Relaxed crystal structures

YMn6Sn5Ge (P-6m2), relaxed in r2SCAN:
{"group": "P-6m2", "cell": {"a": 5.583, "c": 8.996}, "sites": [["Y", "1a", 0, 0, 0], ["Mn", "6n", 0.4976, 0.5024, 0.2402], ["Ge", "1c", "1/3", "2/3", 0], ["Sn", "1d", "1/3", "2/3", 0.5], ["Sn", "1e", "2/3", "1/3", 0], ["Sn", "1f", "2/3", "1/3", 0.5], ["Sn", "2g", 0, 0, 0.3375]]}

ScNb5Mn6Ga (R3m), relaxed in r2SCAN:
{"group": "R3m", "cell": {"a": 5.075, "c": 27.642}, "sites": [["Ga", "3a", 0, 0, 0], ["Mn", "9b", 0.8348, 0.1652, 0.2566], ["Mn", "9b", 0.1645, 0.8355, 0.7439], ["Sc", "3a", 0, 0, 0.3502], ["Nb", "3a", 0, 0, 0.6441], ["Nb", "3a", 0, 0, 0.1675], ["Nb", "3a", 0, 0, 0.8333], ["Nb", "3a", 0, 0, 0.455], ["Nb", "3a", 0, 0, 0.5464]]}

TiMn6Sn5Ge (P6mm), relaxed in r2SCAN:
{"group": "P6mm", "cell": {"a": 5.448, "c": 9.112}, "sites": [["Ti", "1a", 0, 0, 0.005], ["Mn", "3c", 0.5, 0, 0.2339], ["Mn", "3c", 0.5, 0, 0.7406], ["Sn", "2b", "1/3", "2/3", -0.0142], ["Sn", "2b", "1/3", "2/3", 0.4895], ["Ge", "1a", 0, 0, 0.2931], ["Sn", "1a", 0, 0, 0.6767]]}

YMn6AlSi5 (P4mm), relaxed in r2SCAN:
{"group": "P4mm", "cell": {"a": 3.814, "c": 12.228}, "sites": [["Y", "1a", 0, 0, 0], ["Si", "1b", 0.5, 0.5, 0.0968], ["Si", "1b", 0.5, 0.5, 0.9027], ["Mn", "2c", 0.5, 0, 0.2219], ["Mn", "2c", 0.5, 0, 0.4908], ["Mn", "2c", 0.5, 0, 0.7803], ["Si", "1a", 0, 0, 0.3509], ["Si", "1b", 0.5, 0.5, 0.3566], ["Si", "1a", 0, 0, 0.6435], ["Al", "1b", 0.5, 0.5, 0.638]]}

ScMgMn6Ge5 (R3m), relaxed in r2SCAN:
{"group": "R3m", "cell": {"a": 5.186, "c": 25.44}, "sites": [["Ge", "3a", 0, 0, 0], ["Mn", "9b", 0.8362, 0.1638, 0.2484], ["Mn", "9b", 0.1646, 0.8354, 0.7502], ["Sc", "3a", 0, 0, 0.3497], ["Mg", "3a", 0, 0, 0.6525], ["Ge", "3a", 0, 0, 0.1652], ["Ge", "3a", 0, 0, 0.8335], ["Ge", "3a", 0, 0, 0.452], ["Ge", "3a", 0, 0, 0.5501]]}

HfMn6Sn5Sb (P-6m2), relaxed in r2SCAN:
{"group": "P-6m2", "cell": {"a": 5.527, "c": 9.081}, "sites": [["Hf", "1a", 0, 0, 0], ["Mn", "6n", 0.5001, 0.4999, 0.2448], ["Sb", "1c", "1/3", "2/3", 0], ["Sn", "1d", "1/3", "2/3", 0.5], ["Sn", "1e", "2/3", "1/3", 0], ["Sn", "1f", "2/3", "1/3", 0.5], ["Sn", "2g", 0, 0, 0.3279]]}

ZrMn6Ge5Si (P-6m2), relaxed in r2SCAN:
{"group": "P-6m2", "cell": {"a": 5.081, "c": 8.091}, "sites": [["Zr", "1a", 0, 0, 0], ["Mn", "6n", 0.4989, 0.5011, 0.2468], ["Si", "1c", "1/3", "2/3", 0], ["Ge", "1d", "1/3", "2/3", 0.5], ["Ge", "1e", "2/3", "1/3", 0], ["Ge", "1f", "2/3", "1/3", 0.5], ["Ge", "2g", 0, 0, 0.3398]]}

LaYMn6Si5 (I4mm), relaxed in r2SCAN:
{"group": "I4mm", "cell": {"a": 4.093, "c": 26.955}, "sites": [["Y", "2a", 0, 0, 0], ["La", "2a", 0, 0, 0.6949], ["Mn", "4b", 0, 0.5, 0.0945], ["Mn", "4b", 0, 0.5, 0.2964], ["Mn", "4b", 0, 0.5, 0.403], ["Si", "2a", 0, 0, 0.5437], ["Si", "2a", 0, 0, 0.1472], ["Si", "2a", 0, 0, 0.2421], ["Si", "2a", 0, 0, 0.8499], ["Si", "2a", 0, 0, 0.4553]]}
